Relaxed surfaces of YC2B2 (Pbam)

Miller indices refer to the conventional cell with roughly a = 5.3 Å, b = 10.2 Å, c = 3.7 Å. A slab's termination, or an adsorbate's site, needn't be the most stable one. Unless it was free, the lattice is the bulk crystal's, which may come from another functional.

A (001) slab (24 B, 24 C and 12 Y atoms), relaxed in r2SCAN:
60
Lattice="5.3508 0 0 0 10.3184 0 0 0 26.7344" pbc="T T F"
Y 3.389 3.544 7.832
Y 1.962 6.774 7.832
B 4.573 0.371 9.549
B 5.288 3.194 9.539
C 4.788 4.684 9.51
C 0.563 5.635 9.51
B 0.063 7.124 9.539
B 0.778 9.947 9.549
C 2.106 0.436 9.592
B 2.573 1.941 9.592
C 4.244 1.97 9.58
C 1.59 3.196 9.576
B 1.901 4.794 9.553
B 3.45 5.524 9.553
C 3.761 7.122 9.576
C 1.107 8.349 9.58
B 2.778 8.377 9.592
C 3.245 9.882 9.592
Y 0.742 1.544 11.447
Y 4.608 8.774 11.447
Y 3.431 3.65 11.453
Y 1.92 6.668 11.453
C 2.109 0.454 13.347
C 3.242 9.865 13.347
B 4.578 0.365 13.353
B 2.601 1.948 13.362
C 4.258 1.966 13.367
C 1.582 3.193 13.368
B 5.277 3.211 13.372
C 4.784 4.706 13.387
B 1.902 4.794 13.382
B 3.449 5.524 13.382
C 0.567 5.613 13.387
B 0.074 7.107 13.372
C 3.768 7.125 13.368
C 1.093 8.352 13.367
B 2.749 8.37 13.362
B 0.773 9.953 13.353
Y 0.755 1.509 15.281
Y 3.418 3.615 15.288
Y 1.933 6.703 15.288
Y 4.596 8.809 15.281
B 5.248 3.218 17.142
C 4.782 4.723 17.142
C 0.569 5.596 17.142
B 0.103 7.1 17.142
B 4.576 0.365 17.181
C 2.112 0.475 17.224
B 2.612 1.965 17.195
C 4.266 1.963 17.158
C 1.569 3.19 17.154
B 1.897 4.788 17.185
B 3.453 5.53 17.185
C 3.782 7.129 17.154
C 1.085 8.355 17.158
B 2.738 8.353 17.195
C 3.239 9.843 17.224
B 0.775 9.953 17.181
Y 0.714 1.615 18.903
Y 4.637 8.703 18.903

A (001) slab (24 B, 24 C and 12 Y atoms), relaxed in r2SCAN with the first 20 atoms held:
60
Lattice="5.3508 0 0 0 10.3184 0 0 0 24.8287" pbc="T T F"
Y 0.746 1.529 11.461
Y 3.422 3.63 11.461
Y 1.929 6.689 11.461
Y 4.604 8.789 11.461
B 4.577 0.365 13.367
C 2.108 0.455 13.367
B 2.601 1.946 13.367
C 4.256 1.965 13.367
C 1.581 3.194 13.367
B 5.276 3.214 13.367
C 4.784 4.704 13.367
B 1.902 4.795 13.367
B 3.449 5.524 13.367
C 0.567 5.615 13.367
B 0.075 7.105 13.367
C 3.77 7.124 13.367
C 1.095 8.353 13.367
B 2.75 8.373 13.367
C 3.242 9.863 13.367
B 0.773 9.954 13.367
Y 0.839 1.478 7.722
Y 3.514 3.681 7.722
Y 1.837 6.637 7.722
Y 4.512 8.841 7.722
C 4.273 1.967 9.545
C 1.598 3.193 9.545
C 3.753 7.126 9.545
C 1.077 8.352 9.545
B 4.581 0.365 9.568
C 2.105 0.462 9.566
B 2.614 1.949 9.569
B 5.29 3.211 9.569
C 4.781 4.697 9.566
B 1.906 4.794 9.568
B 3.445 5.525 9.568
C 0.57 5.622 9.566
B 0.061 7.108 9.569
B 2.737 8.37 9.569
C 3.246 9.856 9.566
B 0.769 9.953 9.568
Y 0.762 1.522 15.329
Y 3.437 3.637 15.329
Y 1.914 6.681 15.329
Y 4.589 8.796 15.329
B 4.566 0.401 17.123
C 4.254 1.969 17.066
C 1.578 3.191 17.066
B 1.89 4.758 17.123
B 3.461 5.56 17.123
C 3.773 7.128 17.066
C 1.097 8.35 17.066
B 0.785 9.917 17.123
C 2.12 0.44 17.152
B 2.598 1.983 17.193
B 5.274 3.176 17.193
C 4.795 4.72 17.152
C 0.555 5.599 17.152
B 0.077 7.142 17.193
B 2.753 8.335 17.193
C 3.231 9.879 17.152

A (011) slab (24 B, 24 C and 12 Y atoms), relaxed in r2SCAN:
60
Lattice="5.3508 0 0 0 10.9998 0 0 0 25.6001" pbc="T T F"
Y 3.43 1.932 7.928
B 2.374 7.64 7.974
C 1.057 7.07 8.063
C 3.371 8.689 8.227
B 0.835 8.654 8.315
B 4.666 9.428 8.469
C 2.178 9.472 8.517
Y 1.84 4.978 8.873
B 2.613 10.86 9.039
C 4.296 10.886 9.04
B 5.324 1.037 9.428
C 1.614 1.023 9.471
Y 4.581 6.958 9.557
C 4.798 2.431 9.921
B 1.919 2.522 9.996
B 3.456 3.216 10.205
C 0.573 3.31 10.245
C 3.762 4.721 10.739
Y 0.757 9.839 10.703
B 0.07 4.691 10.781
C 1.093 5.849 11.224
B 2.745 5.865 11.231
Y 3.445 0.801 11.387
C 3.24 7.269 11.743
B 0.77 7.354 11.758
B 4.576 8.034 12.019
C 2.107 8.128 12.041
Y 1.92 3.634 12.416
B 2.606 9.526 12.569
C 4.263 9.539 12.585
C 1.588 10.697 13.015
B 5.282 10.709 13.031
Y 4.596 5.602 13.184
C 4.782 1.108 13.559
B 1.9 1.202 13.581
B 3.445 1.882 13.842
C 0.564 1.967 13.858
Y 0.77 8.435 14.213
B 0.07 3.371 14.369
C 3.768 3.387 14.376
B 2.745 4.545 14.819
C 1.087 4.515 14.862
Y 3.432 10.397 14.897
C 3.249 5.926 15.355
B 0.781 6.019 15.395
B 4.595 6.714 15.604
C 2.122 6.805 15.679
Y 1.906 2.277 16.043
C 4.289 8.213 16.129
B 2.649 8.199 16.172
C 1.621 9.35 16.56
B 5.288 9.375 16.561
Y 4.516 4.258 16.727
B 1.99 10.808 17.131
C 4.853 10.764 17.083
B 3.51 0.582 17.285
C 0.696 0.547 17.373
C 3.732 2.166 17.537
B 5.049 1.596 17.626
Y 0.755 7.304 17.672
